Relaxed structures from a DFT study of interstitial vanadium inside the layer in free-standing monolayer 2H-WS2

They can include metastable forms and reference structures, such as a clean host or a free molecule. Learned potentials proposed many of the starting structures, and made any amorphous part.

A slab (S72VW36, charge +2, net moment 3 μB), relaxed in r2SCAN+rVV10:
109
Lattice="19.0199 0 0 -9.5099 16.4717 0 0 0 19" pbc="T T F"
S 0 2.179 7.76
S -7.623 15.383 7.76
S 7.627 15.384 7.762
S 3.191 1.842 7.984
S 6.358 1.84 7.977
S 9.511 1.835 7.982
S 12.664 1.84 7.977
S 15.83 1.843 7.984
S -1.613 4.643 7.976
S 1.615 4.642 7.976
S 4.772 4.586 7.977
S 7.932 4.579 7.983
S 11.09 4.579 7.983
S 14.249 4.586 7.977
S -3.175 7.339 7.98
S 0.001 7.345 7.978
S 3.177 7.339 7.981
S 6.345 7.319 7.982
S 9.511 7.314 7.983
S 12.677 7.319 7.982
S 7.926 10.047 7.977
S 11.096 10.047 7.977
S -4.742 10.052 7.98
S -1.58 10.069 7.982
S 1.583 10.069 7.983
S 4.744 10.052 7.981
S -6.296 12.753 7.976
S -3.149 12.8 7.978
S 0.001 12.807 7.983
S 3.151 12.8 7.978
S 6.299 12.754 7.977
S 9.511 12.787 7.984
S -4.682 15.549 7.976
S 4.685 15.549 7.977
S -1.566 15.554 7.981
S 1.568 15.554 7.981
W 0.003 0.002 8.36
W 6.372 0.008 9.544
W 9.511 0.005 9.549
W 12.65 0.008 9.544
W -1.593 2.804 9.527
W 1.594 2.804 9.528
W 4.771 2.755 9.54
W 7.932 2.751 9.549
W 11.089 2.751 9.549
W 14.25 2.755 9.54
W 0.001 5.522 9.541
W 3.193 5.514 9.544
W 6.349 5.494 9.549
W 12.673 5.494 9.548
W 15.829 5.515 9.544
W -1.585 8.245 9.549
W 1.587 8.245 9.549
W 4.76 8.234 9.549
W 7.927 8.228 9.548
W 11.095 8.228 9.548
W 14.262 8.234 9.549
W -3.162 10.976 9.549
W 3.164 10.976 9.549
W 6.332 10.951 9.544
W 9.511 10.963 9.54
W 12.69 10.951 9.543
W -7.878 13.69 9.527
W -4.727 13.711 9.54
W -1.576 13.724 9.549
W 1.578 13.724 9.549
W 4.73 13.712 9.541
W 7.881 13.69 9.528
W -6.285 16.451 9.527
W 6.287 16.452 9.528
W 9.511 5.491 9.55
W 0.001 10.982 9.551
V 0.003 0.003 10.6
S 3.176 1.833 11.078
S 6.349 1.839 11.111
S 9.511 1.835 11.116
S 12.672 1.839 11.112
S 15.845 1.834 11.078
S -1.609 4.623 11.098
S 1.61 4.622 11.098
S 4.767 4.579 11.112
S 7.93 4.578 11.116
S 11.092 4.578 11.116
S 14.255 4.579 11.111
S -3.174 7.333 11.115
S 0.001 7.336 11.115
S 3.176 7.333 11.115
S 6.345 7.319 11.116
S 9.511 7.317 11.116
S 12.677 7.319 11.116
S -4.747 10.056 11.115
S -1.582 10.068 11.117
S 1.584 10.068 11.118
S 4.749 10.056 11.115
S 7.929 10.055 11.111
S 11.093 10.055 11.111
S -6.311 12.767 11.097
S -3.157 12.805 11.115
S 0.001 12.809 11.118
S 3.159 12.805 11.115
S 6.314 12.768 11.098
S 9.512 12.805 11.078
S -4.702 15.555 11.098
S -1.572 15.556 11.115
S 1.574 15.556 11.115
S 4.705 15.555 11.098
S 0 2.115 11.24
S -7.679 15.415 11.239
S 7.683 15.417 11.238

A slab (S72VW36, charge +2, net moment 1 μB), relaxed in r2SCAN+rVV10:
109
Lattice="19.0199 0 0 -9.5099 16.4717 0 0 0 19" pbc="T T F"
S 0 2.175 7.772
S -7.625 15.376 7.754
S 7.631 15.381 7.759
S 3.192 1.843 7.983
S 6.358 1.839 7.978
S 9.512 1.834 7.984
S 12.665 1.839 7.98
S 15.83 1.843 7.985
S -1.613 4.642 7.981
S 1.616 4.641 7.981
S 4.773 4.585 7.98
S 7.932 4.578 7.985
S 11.091 4.578 7.986
S 14.25 4.585 7.982
S -3.174 7.338 7.983
S 0.002 7.343 7.982
S 3.178 7.338 7.984
S 6.345 7.317 7.985
S 9.511 7.312 7.986
S 12.678 7.317 7.985
S -4.741 10.05 7.981
S 7.926 10.044 7.979
S 11.097 10.044 7.978
S -1.578 10.067 7.984
S 1.584 10.068 7.985
S 4.745 10.051 7.983
S -6.296 12.75 7.977
S -3.148 12.799 7.977
S 0.003 12.806 7.984
S 3.153 12.8 7.979
S 6.301 12.752 7.98
S 9.511 12.785 7.985
S -4.685 15.549 7.977
S 4.69 15.55 7.981
S -1.565 15.553 7.98
S 1.57 15.553 7.982
W -9.504 16.468 8.361
W 6.373 0.006 9.543
W 12.651 0.007 9.546
W -1.599 2.801 9.531
W 1.601 2.799 9.53
W 4.771 2.752 9.541
W 14.251 2.753 9.544
W 0.002 5.521 9.545
W 3.193 5.514 9.547
W 15.83 5.515 9.548
W 6.333 10.949 9.546
W 12.691 10.948 9.544
W -3.161 10.975 9.549
W 9.512 10.961 9.541
W -7.879 13.69 9.527
W -4.727 13.709 9.539
W -1.575 13.722 9.549
W 4.731 13.71 9.543
W 7.886 13.692 9.529
W -6.293 16.452 9.526
W 6.297 16.453 9.53
W 9.512 0.003 9.55
W 7.933 2.75 9.55
W 11.09 2.75 9.551
W 6.35 5.492 9.551
W 9.512 5.489 9.553
W 12.673 5.493 9.552
W -1.584 8.244 9.552
W 1.589 8.244 9.552
W 4.761 8.233 9.552
W 7.928 8.226 9.551
W 11.095 8.226 9.55
W 14.263 8.232 9.551
W 0.002 10.981 9.552
W 3.166 10.976 9.551
W 1.58 13.723 9.55
V -9.505 16.464 10.604
S 3.177 1.831 11.081
S 6.35 1.836 11.112
S 9.511 1.833 11.118
S 12.673 1.837 11.114
S 15.845 1.833 11.083
S -1.609 4.622 11.102
S 1.612 4.62 11.101
S 4.768 4.577 11.113
S 7.93 4.576 11.119
S 11.093 4.576 11.119
S 14.255 4.578 11.115
S -3.174 7.333 11.119
S 0.002 7.335 11.119
S 3.177 7.332 11.119
S 6.346 7.317 11.119
S 9.512 7.315 11.118
S 12.678 7.318 11.119
S -4.746 10.056 11.116
S -1.581 10.068 11.119
S 1.585 10.068 11.12
S 4.75 10.056 11.118
S 7.93 10.053 11.114
S 11.094 10.054 11.112
S -6.31 12.765 11.096
S -3.157 12.804 11.115
S 0.002 12.809 11.118
S 3.16 12.805 11.117
S 6.316 12.766 11.099
S 9.513 12.803 11.079
S -4.705 15.555 11.094
S -1.572 15.554 11.115
S 1.575 15.555 11.117
S 4.709 15.556 11.098
S 0.001 2.109 11.234
S -7.676 15.408 11.245
S 7.683 15.412 11.246

A slab (S72VW36, net moment 1 μB), relaxed in r2SCAN+rVV10:
109
Lattice="19.0199 0 0 -9.5099 16.4717 0 0 0 19" pbc="T T F"
S 0.003 2.184 7.716
S -7.616 15.38 7.715
S 7.665 15.406 7.764
S 3.162 1.825 7.999
S 6.342 1.833 7.976
S 9.506 1.831 7.98
S 12.665 1.834 7.973
S 15.832 1.848 7.97
S -1.61 4.634 7.973
S 1.605 4.639 7.968
S 4.759 4.575 7.976
S 7.923 4.574 7.981
S 11.088 4.576 7.978
S 14.253 4.585 7.971
S -3.172 7.34 7.972
S 0.001 7.346 7.972
S 3.174 7.337 7.979
S 6.339 7.316 7.98
S 9.507 7.313 7.978
S 12.677 7.318 7.976
S 7.922 10.05 7.973
S 11.098 10.049 7.971
S -4.739 10.053 7.971
S -1.577 10.07 7.977
S 1.586 10.072 7.979
S 4.747 10.058 7.977
S -6.301 12.759 7.973
S -3.147 12.799 7.971
S 0.006 12.808 7.978
S 3.16 12.804 7.975
S 6.317 12.771 7.976
S 9.517 12.786 7.969
S -4.69 15.541 7.968
S -1.568 15.551 7.978
S 1.575 15.553 7.977
S 4.709 15.555 7.976
W 0.038 0.02 8.4
W 6.363 -0.001 9.539
W 9.513 0 9.544
W 12.659 0.003 9.538
W 15.823 0.004 9.519
W 4.755 2.744 9.538
W 7.923 2.744 9.544
W 11.088 2.748 9.542
W -1.595 2.787 9.517
W 1.551 2.811 9.523
W 14.254 2.752 9.53
W -3.186 5.518 9.534
W 0.003 5.525 9.534
W 3.181 5.51 9.539
W 6.339 5.488 9.544
W 9.507 5.488 9.543
W 12.673 5.492 9.54
W -4.755 8.235 9.54
W -1.584 8.246 9.541
W 1.585 8.248 9.543
W 4.757 8.237 9.544
W 7.925 8.228 9.542
W 11.093 8.228 9.539
W -6.323 10.952 9.534
W -3.16 10.975 9.541
W 0.004 10.983 9.545
W 3.168 10.98 9.544
W 6.333 10.961 9.538
W 9.511 10.967 9.53
W -7.894 13.695 9.516
W -4.723 13.71 9.533
W -1.574 13.719 9.543
W 1.584 13.724 9.544
W 4.739 13.716 9.536
W 7.916 13.7 9.519
W -6.299 16.408 9.522
V 0.05 0.028 10.592
S 3.144 1.814 11.057
S 6.335 1.83 11.105
S 9.508 1.831 11.107
S 12.676 1.835 11.101
S 15.849 1.841 11.071
S -1.608 4.614 11.083
S 1.598 4.62 11.096
S 4.754 4.569 11.105
S 7.923 4.573 11.107
S 11.092 4.576 11.106
S 14.259 4.578 11.099
S -3.173 7.333 11.106
S -0.001 7.337 11.108
S 3.173 7.332 11.107
S 6.341 7.317 11.107
S 9.509 7.316 11.106
S 12.678 7.319 11.103
S -4.745 10.057 11.105
S -1.58 10.068 11.108
S 1.587 10.071 11.11
S 4.753 10.062 11.108
S 7.929 10.059 11.101
S 11.095 10.058 11.098
S -6.317 12.771 11.082
S -3.156 12.801 11.107
S 0.005 12.809 11.11
S 3.167 12.809 11.109
S 6.333 12.787 11.087
S 9.52 12.804 11.07
S -4.709 15.544 11.095
S -1.574 15.552 11.107
S 1.581 15.555 11.108
S 4.731 15.561 11.086
S 7.723 15.439 11.245
S -0.008 2.131 11.285
S -7.667 15.398 11.284

A slab (S72VW36, net moment 3 μB), relaxed in r2SCAN+rVV10:
109
Lattice="19.0199 0 0 -9.5099 16.4717 0 0 0 19" pbc="T T F"
S 0.007 2.172 7.71
S -7.622 15.388 7.707
S 7.659 15.401 7.772
S 3.186 1.838 7.968
S 6.352 1.836 7.958
S 9.511 1.832 7.962
S 12.67 1.835 7.958
S 15.837 1.84 7.964
S -1.608 4.62 7.961
S 1.611 4.626 7.959
S 4.768 4.581 7.958
S 7.93 4.577 7.962
S 11.093 4.577 7.961
S 14.255 4.583 7.956
S -3.171 7.335 7.956
S 0.001 7.337 7.954
S 3.175 7.335 7.957
S 6.344 7.319 7.961
S 9.511 7.316 7.961
S 12.679 7.319 7.96
S -4.742 10.056 7.956
S -1.58 10.068 7.958
S 1.583 10.067 7.958
S 4.745 10.055 7.957
S 7.926 10.053 7.958
S 11.097 10.052 7.956
S -6.311 12.767 7.962
S -3.154 12.802 7.954
S 0.001 12.807 7.958
S 3.156 12.802 7.956
S 6.308 12.765 7.957
S 9.514 12.793 7.964
S -4.696 15.552 7.959
S -1.569 15.552 7.958
S 1.572 15.552 7.957
S 4.7 15.551 7.957
W 0.032 0.014 8.37
W 6.369 0.003 9.521
W 9.512 0 9.524
W 12.654 0 9.521
W 7.931 2.748 9.525
W 11.092 2.749 9.525
W -1.587 2.779 9.513
W 1.593 2.791 9.513
W 4.767 2.751 9.521
W 14.257 2.753 9.519
W 0.002 5.517 9.519
W 3.188 5.513 9.521
W 6.347 5.492 9.525
W 9.512 5.49 9.526
W 12.676 5.492 9.524
W 15.835 5.512 9.519
W -4.753 8.235 9.523
W -1.583 8.243 9.522
W 1.585 8.243 9.523
W 4.757 8.235 9.524
W 7.928 8.23 9.525
W 11.096 8.23 9.524
W -3.162 10.977 9.522
W 0.001 10.98 9.524
W 3.164 10.976 9.523
W 6.328 10.957 9.521
W 9.514 10.969 9.519
W 12.693 10.955 9.52
W -7.895 13.707 9.514
W -4.73 13.713 9.519
W -1.577 13.721 9.523
W 1.579 13.722 9.523
W 4.734 13.713 9.519
W 7.896 13.678 9.513
W -6.297 16.453 9.513
W 6.285 16.469 9.513
V 0.039 0.018 10.696
S 3.172 1.83 11.063
S 6.347 1.834 11.088
S 9.512 1.831 11.089
S 12.677 1.834 11.085
S 15.849 1.833 11.063
S -1.606 4.61 11.072
S 1.608 4.616 11.075
S 4.763 4.578 11.088
S 7.929 4.576 11.09
S 11.095 4.576 11.089
S 14.26 4.579 11.086
S -3.171 7.331 11.088
S 0.001 7.332 11.089
S 3.173 7.332 11.089
S 6.343 7.32 11.089
S 9.512 7.318 11.089
S 12.68 7.32 11.087
S -4.745 10.058 11.088
S -1.581 10.067 11.089
S 1.583 10.067 11.089
S 4.748 10.058 11.089
S 7.928 10.059 11.086
S 11.097 10.058 11.086
S -6.319 12.773 11.072
S -3.158 12.804 11.089
S 0.001 12.807 11.089
S 3.16 12.804 11.088
S 6.317 12.773 11.078
S 9.514 12.807 11.063
S -4.707 15.555 11.075
S -1.572 15.552 11.089
S 1.575 15.552 11.089
S 4.712 15.554 11.078
S 7.688 15.419 11.223
S 0.003 2.148 11.289
S -7.645 15.396 11.293

A slab (S72VW36, charge +1, net moment 2 μB), relaxed in r2SCAN+rVV10:
109
Lattice="19.0199 0 0 -9.5099 16.4717 0 0 0 19" pbc="T T F"
S -0.003 2.16 7.726
S -7.645 15.384 7.714
S 7.644 15.388 7.715
S 3.188 1.841 7.972
S 6.354 1.836 7.969
S 9.511 1.832 7.977
S 12.667 1.836 7.973
S 15.831 1.841 7.977
S -1.61 4.624 7.976
S 1.608 4.623 7.974
S 4.767 4.585 7.972
S 7.929 4.578 7.979
S 11.091 4.577 7.98
S 14.252 4.584 7.975
S -3.174 7.334 7.979
S 0 7.337 7.976
S 3.174 7.335 7.978
S 6.342 7.319 7.981
S 9.51 7.315 7.982
S 12.677 7.318 7.981
S 7.924 10.049 7.976
S 11.095 10.048 7.975
S -4.746 10.054 7.978
S -1.582 10.067 7.98
S 1.583 10.067 7.981
S 4.746 10.056 7.979
S -6.312 12.763 7.973
S -3.156 12.801 7.971
S 0.001 12.806 7.978
S 3.158 12.803 7.975
S 6.313 12.767 7.977
S 9.509 12.786 7.979
S -4.706 15.552 7.97
S -1.571 15.552 7.973
S 1.574 15.552 7.976
S 4.708 15.553 7.976
W 0.002 0 8.378
W 6.362 0.004 9.533
W 9.51 0.001 9.541
W 12.658 0.004 9.538
W 7.929 2.748 9.541
W 11.09 2.748 9.543
W -1.597 2.78 9.524
W 1.595 2.777 9.521
W 4.767 2.751 9.531
W 14.252 2.751 9.535
W 0 5.511 9.537
W 3.185 5.508 9.538
W 6.346 5.491 9.543
W 9.509 5.489 9.546
W 12.674 5.491 9.545
W 15.834 5.508 9.541
W -1.585 8.242 9.545
W 1.585 8.242 9.545
W 4.757 8.234 9.546
W 7.926 8.228 9.546
W 11.093 8.228 9.546
W 14.263 8.234 9.546
W -3.165 10.977 9.543
W 0 10.981 9.546
W 3.165 10.978 9.545
W 6.333 10.957 9.541
W 9.51 10.964 9.537
W 12.687 10.956 9.539
W -7.899 13.701 9.522
W -4.738 13.714 9.532
W -1.58 13.723 9.541
W 1.581 13.723 9.543
W 4.738 13.715 9.537
W 7.9 13.706 9.525
W -6.314 16.46 9.517
W 6.316 16.46 9.523
V 9.51 16.467 10.625
S 3.174 1.829 11.07
S 6.344 1.833 11.101
S 9.509 1.831 11.106
S 12.675 1.834 11.105
S 15.846 1.831 11.075
S -1.605 4.604 11.093
S 1.605 4.601 11.09
S 4.762 4.574 11.103
S 7.926 4.574 11.109
S 11.092 4.574 11.11
S 14.258 4.576 11.106
S -3.173 7.328 11.11
S 0 7.328 11.11
S 3.173 7.327 11.109
S 6.342 7.317 11.11
S 9.509 7.315 11.111
S 12.678 7.318 11.111
S -4.749 10.059 11.109
S -1.584 10.067 11.111
S 1.583 10.067 11.111
S 4.75 10.059 11.11
S 7.927 10.057 11.108
S 11.093 10.057 11.107
S -6.324 12.779 11.089
S -3.164 12.808 11.106
S -0.001 12.81 11.109
S 3.163 12.808 11.11
S 6.326 12.78 11.093
S 9.511 12.806 11.074
S -4.724 15.559 11.084
S -1.579 15.555 11.104
S 1.577 15.555 11.107
S 4.724 15.56 11.09
S -0.001 2.104 11.272
S -7.686 15.415 11.278
S 7.687 15.416 11.286

A slab (S72VW36, charge +1, net moment 2 μB), relaxed in r2SCAN+rVV10:
109
Lattice="19.0199 0 0 -9.5099 16.4717 0 0 0 19" pbc="T T F"
S -0.006 2.196 7.759
S -7.61 15.367 7.759
S 7.655 15.4 7.787
S 3.166 1.827 7.996
S 6.347 1.835 7.975
S 9.508 1.833 7.979
S 12.664 1.838 7.973
S 15.833 1.851 7.977
S 4.764 4.577 7.975
S 7.926 4.575 7.98
S 11.088 4.577 7.978
S 14.25 4.588 7.974
S -1.617 4.656 7.973
S 1.609 4.655 7.967
S -3.174 7.345 7.973
S 3.178 7.341 7.977
S 6.342 7.316 7.979
S 9.509 7.312 7.978
S 12.677 7.318 7.978
S 0.002 7.353 7.972
S -4.735 10.049 7.973
S 7.925 10.047 7.973
S 11.099 10.046 7.974
S -1.575 10.071 7.977
S 1.587 10.073 7.977
S 4.748 10.056 7.976
S -6.286 12.742 7.973
S -3.14 12.796 7.972
S 0.008 12.809 7.977
S 3.157 12.803 7.972
S 6.309 12.761 7.976
S 9.52 12.785 7.976
S -4.674 15.537 7.967
S -1.563 15.552 7.977
S 1.573 15.554 7.976
S 4.697 15.553 7.977
W 0.035 0.019 8.399
W 6.371 0.001 9.539
W 9.514 0.003 9.544
W 12.654 0.007 9.539
W 4.759 2.747 9.537
W 7.926 2.746 9.543
W -1.6 2.817 9.521
W 1.561 2.829 9.523
W 11.089 2.75 9.543
W 14.251 2.754 9.534
W -3.192 5.527 9.538
W 0.002 5.535 9.536
W 3.187 5.516 9.539
W 6.342 5.489 9.543
W 9.508 5.488 9.544
W 12.671 5.493 9.542
W -4.756 8.234 9.543
W -1.584 8.25 9.543
W 4.76 8.237 9.544
W 7.927 8.227 9.543
W 11.093 8.226 9.542
W 1.589 8.251 9.544
W -6.319 10.943 9.538
W -3.157 10.974 9.543
W 0.006 10.984 9.545
W 3.169 10.98 9.544
W 6.334 10.954 9.539
W 9.511 10.964 9.534
W -7.87 13.676 9.521
W -4.715 13.705 9.536
W -1.569 13.721 9.544
W 1.584 13.725 9.544
W 4.732 13.712 9.536
W 7.9 13.7 9.522
W -6.279 16.408 9.523
W 6.305 16.462 9.522
V 0.039 0.022 10.584
S 3.151 1.818 11.059
S 6.34 1.834 11.106
S 9.508 1.834 11.109
S 12.673 1.838 11.105
S 15.848 1.844 11.073
S -1.612 4.636 11.09
S 1.604 4.636 11.098
S 4.759 4.572 11.106
S 7.925 4.574 11.108
S 11.09 4.577 11.109
S 14.255 4.581 11.103
S -3.173 7.339 11.111
S 0.002 7.345 11.11
S 3.177 7.336 11.109
S 6.343 7.316 11.109
S 9.509 7.315 11.109
S 12.676 7.318 11.108
S -4.74 10.053 11.111
S -1.577 10.07 11.111
S 1.589 10.072 11.112
S 4.752 10.059 11.11
S 7.929 10.055 11.105
S 11.096 10.054 11.103
S -6.3 12.756 11.09
S -3.147 12.8 11.11
S 0.008 12.81 11.112
S 3.164 12.807 11.11
S 6.323 12.776 11.088
S 9.521 12.802 11.073
S -4.692 15.542 11.098
S -1.568 15.554 11.109
S 1.579 15.556 11.11
S 4.716 15.559 11.088
S -0.011 2.138 11.241
S -7.663 15.392 11.241
S 7.708 15.431 11.222

A slab (S72VW36, charge +1), relaxed in r2SCAN+rVV10:
109
Lattice="19.0199 0 0 -9.5099 16.4717 0 0 0 19" pbc="T T F"
S 0.029 2.192 7.764
S -7.597 15.399 7.762
S 7.644 15.393 7.85
S 3.174 1.832 7.994
S 6.352 1.841 7.963
S 9.51 1.835 7.965
S 12.665 1.835 7.961
S 15.837 1.839 7.964
S -1.608 4.645 7.962
S 4.77 4.579 7.964
S 7.93 4.578 7.967
S 11.091 4.578 7.962
S 14.254 4.584 7.955
S 1.622 4.665 7.96
S -3.173 7.341 7.954
S 3.178 7.341 7.963
S 6.345 7.317 7.965
S 9.511 7.315 7.962
S 12.677 7.318 7.96
S 0.001 7.351 7.954
S 4.737 10.046 7.96
S 7.922 10.049 7.961
S -4.739 10.052 7.954
S -1.579 10.069 7.96
S 1.58 10.067 7.961
S 11.097 10.051 7.955
S 6.28 12.739 7.958
S -6.291 12.755 7.961
S -3.142 12.796 7.954
S -0.001 12.805 7.961
S 3.14 12.793 7.959
S 9.512 12.794 7.963
S -4.659 15.543 7.96
S 1.56 15.55 7.959
S 4.664 15.539 7.958
S -1.563 15.552 7.963
W 0.033 0.018 8.442
W 6.381 0.007 9.528
W 9.512 0.004 9.531
W 7.931 2.749 9.532
W -1.568 2.797 9.506
W 1.564 2.842 9.52
W 4.768 2.752 9.529
W 11.091 2.751 9.528
W 14.259 2.753 9.517
W -3.189 5.522 9.519
W 0.006 5.54 9.522
W 3.197 5.522 9.529
W 6.347 5.492 9.532
W 9.513 5.491 9.529
W 12.676 5.492 9.524
W -4.755 8.235 9.523
W -1.586 8.247 9.525
W 1.584 8.248 9.529
W 4.76 8.234 9.531
W 7.929 8.228 9.528
W 11.095 8.23 9.524
W -6.322 10.947 9.519
W 6.317 10.943 9.525
W -3.16 10.974 9.525
W 0 10.98 9.529
W 3.158 10.97 9.53
W 9.514 10.97 9.517
W -7.871 13.715 9.505
W -4.708 13.706 9.521
W -1.574 13.718 9.529
W 1.57 13.721 9.53
W 4.713 13.701 9.523
W 7.866 13.657 9.509
W -6.268 16.403 9.519
W 3.127 16.469 9.525
W 6.252 16.454 9.509
V 0.062 0.034 10.583
S 3.162 1.825 11.053
S 6.348 1.838 11.097
S 9.513 1.836 11.096
S 12.675 1.836 11.087
S 15.851 1.832 11.054
S -1.609 4.63 11.069
S 4.767 4.578 11.097
S 7.932 4.579 11.096
S 11.096 4.579 11.093
S 14.26 4.579 11.086
S 1.614 4.655 11.087
S -3.175 7.335 11.091
S -0.003 7.345 11.097
S 3.176 7.339 11.097
S 6.347 7.319 11.097
S 9.514 7.319 11.093
S 12.679 7.319 11.089
S -4.744 10.054 11.091
S -1.583 10.067 11.094
S 1.579 10.067 11.098
S 4.741 10.051 11.099
S 7.929 10.057 11.087
S 11.096 10.058 11.085
S -6.305 12.762 11.068
S -3.15 12.796 11.096
S -0.002 12.805 11.098
S 3.147 12.797 11.096
S 6.294 12.754 11.08
S 9.513 12.81 11.054
S 7.702 15.426 11.13
S -4.672 15.541 11.086
S 4.684 15.544 11.08
S -1.565 15.552 11.097
S 1.566 15.551 11.099
S 0.014 2.157 11.238
S -7.634 15.404 11.238

A slab (S72VW36, charge +1, net moment 4 μB), relaxed in r2SCAN+rVV10:
109
Lattice="19.0199 0 0 -9.5099 16.4717 0 0 0 19" pbc="T T F"
S -0.003 2.197 7.747
S -7.604 15.367 7.743
S 7.651 15.398 7.797
S 3.187 1.839 7.975
S 6.355 1.838 7.968
S 9.512 1.835 7.972
S 12.668 1.839 7.969
S 15.835 1.844 7.976
S -1.615 4.645 7.97
S 1.615 4.644 7.967
S 4.771 4.583 7.968
S 7.931 4.578 7.973
S 11.091 4.579 7.973
S 14.251 4.586 7.968
S -3.174 7.341 7.968
S 0.002 7.346 7.965
S 3.178 7.34 7.968
S 6.346 7.319 7.972
S 9.512 7.315 7.973
S 12.678 7.319 7.973
S 7.928 10.05 7.969
S 11.098 10.048 7.968
S -4.739 10.051 7.969
S -1.578 10.069 7.97
S 1.584 10.069 7.97
S 4.746 10.053 7.968
S -6.294 12.749 7.971
S -3.146 12.799 7.965
S 0.003 12.808 7.97
S 3.153 12.801 7.966
S 6.301 12.756 7.966
S 9.516 12.791 7.976
S -4.679 15.547 7.968
S 4.688 15.549 7.966
S -1.564 15.553 7.968
S 1.57 15.554 7.968
W 0.042 0.019 8.321
W 6.377 0.005 9.532
W 9.513 0.003 9.537
W 12.65 0.005 9.532
W -1.591 2.805 9.521
W 1.593 2.805 9.519
W 4.768 2.752 9.531
W 7.931 2.75 9.537
W 11.091 2.751 9.537
W 14.254 2.755 9.531
W 0.001 5.528 9.53
W 3.193 5.518 9.532
W 6.348 5.492 9.537
W 9.511 5.49 9.539
W 12.674 5.493 9.538
W 15.828 5.52 9.533
W -4.755 8.235 9.538
W -1.583 8.246 9.536
W 1.588 8.247 9.536
W 4.76 8.235 9.537
W 7.928 8.229 9.537
W 11.095 8.228 9.538
W 12.696 10.946 9.533
W -3.159 10.976 9.536
W 0.003 10.982 9.537
W 3.166 10.977 9.536
W 6.33 10.952 9.532
W 9.514 10.966 9.531
W -7.876 13.691 9.522
W -4.721 13.708 9.53
W -1.573 13.722 9.536
W 1.58 13.723 9.536
W 4.729 13.711 9.529
W 7.884 13.679 9.52
W -6.284 16.447 9.519
W 6.279 16.459 9.52
V 0.043 0.02 10.656
S 3.171 1.83 11.071
S 6.348 1.836 11.099
S 9.511 1.834 11.103
S 12.675 1.837 11.099
S 15.85 1.836 11.072
S -1.61 4.629 11.085
S 1.611 4.627 11.085
S 4.765 4.578 11.099
S 7.929 4.577 11.103
S 11.093 4.577 11.104
S 14.257 4.58 11.101
S -3.172 7.336 11.104
S 0.003 7.339 11.103
S 3.176 7.335 11.102
S 6.345 7.319 11.102
S 9.511 7.317 11.104
S 12.679 7.319 11.103
S -4.742 10.055 11.104
S -1.579 10.069 11.104
S 1.585 10.069 11.103
S 4.749 10.057 11.102
S 7.929 10.057 11.099
S 11.096 10.055 11.101
S -6.305 12.761 11.085
S -3.152 12.803 11.103
S 0.004 12.809 11.103
S 3.159 12.804 11.102
S 6.312 12.767 11.088
S 9.516 12.808 11.072
S -4.696 15.552 11.085
S -1.568 15.554 11.102
S 1.575 15.554 11.103
S 4.704 15.553 11.087
S 7.694 15.422 11.199
S -0.002 2.149 11.252
S -7.646 15.392 11.257

A slab (S72VW36, charge +2, net moment 3 μB), relaxed in HSE06:
109
Lattice="18.9535 0 0 -9.4768 16.4142 0 0 0 19" pbc="T T F"
S 0 2.174 7.763
S -7.595 15.328 7.763
S 7.596 15.329 7.763
S 3.181 1.837 7.987
S 6.335 1.833 7.979
S 9.477 1.829 7.984
S 12.619 1.833 7.979
S 15.773 1.837 7.986
S -1.607 4.624 7.979
S 1.608 4.624 7.979
S 4.755 4.57 7.979
S 7.903 4.563 7.985
S 11.051 4.563 7.985
S 14.199 4.571 7.979
S -3.165 7.313 7.982
S 0 7.318 7.979
S 3.165 7.313 7.982
S 6.322 7.294 7.984
S 9.477 7.289 7.985
S 12.632 7.294 7.984
S -4.726 10.018 7.982
S -1.575 10.034 7.984
S 1.576 10.034 7.984
S 4.727 10.018 7.982
S 7.897 10.012 7.979
S 11.057 10.012 7.979
S -6.276 12.711 7.979
S 6.277 12.711 7.979
S 9.477 12.742 7.987
S -3.139 12.756 7.979
S 0 12.763 7.984
S 3.14 12.756 7.98
S -4.669 15.495 7.979
S -1.562 15.5 7.982
S 1.562 15.5 7.982
S 4.669 15.495 7.979
W 0.001 0.001 8.379
W 6.348 0.007 9.541
W 9.477 0.005 9.546
W 12.606 0.007 9.541
W 4.755 2.746 9.538
W 7.904 2.742 9.545
W 11.05 2.742 9.545
W 14.199 2.746 9.537
W -1.588 2.792 9.525
W 1.588 2.792 9.525
W 0 5.503 9.538
W 3.18 5.495 9.541
W 6.326 5.475 9.545
W 9.477 5.472 9.547
W 12.628 5.475 9.545
W 15.774 5.495 9.541
W -1.58 8.216 9.546
W 1.581 8.216 9.546
W 4.742 8.206 9.546
W 7.899 8.2 9.545
W 11.055 8.2 9.545
W 14.212 8.206 9.546
W -3.152 10.938 9.546
W 0 10.944 9.548
W 3.153 10.938 9.546
W 6.309 10.914 9.541
W 9.477 10.925 9.538
W 12.645 10.914 9.541
W -7.853 13.643 9.525
W 7.854 13.643 9.525
W -4.712 13.664 9.538
W -1.572 13.676 9.546
W 1.572 13.676 9.546
W 4.712 13.664 9.538
W -6.265 16.394 9.525
W 6.266 16.395 9.525
V 0.001 0.001 10.607
S 3.166 1.828 11.071
S 6.327 1.832 11.104
S 9.477 1.829 11.108
S 12.627 1.832 11.104
S 15.788 1.829 11.071
S -1.603 4.605 11.091
S 1.603 4.605 11.091
S 4.75 4.564 11.104
S 7.901 4.562 11.108
S 11.053 4.562 11.108
S 14.205 4.564 11.104
S -3.164 7.307 11.108
S 0 7.31 11.108
S 3.164 7.307 11.108
S 6.322 7.294 11.108
S 9.477 7.291 11.108
S 12.632 7.294 11.108
S -4.731 10.022 11.108
S -1.577 10.033 11.109
S 1.578 10.033 11.109
S 4.732 10.022 11.108
S 7.9 10.02 11.104
S 11.054 10.02 11.104
S -6.291 12.725 11.091
S 6.292 12.725 11.091
S -3.146 12.76 11.108
S 0 12.765 11.109
S 3.147 12.76 11.108
S 9.477 12.759 11.071
S -4.688 15.501 11.091
S -1.567 15.502 11.108
S 1.568 15.502 11.108
S 4.689 15.501 11.091
S 0 2.111 11.237
S -7.649 15.359 11.237
S 7.65 15.36 11.237
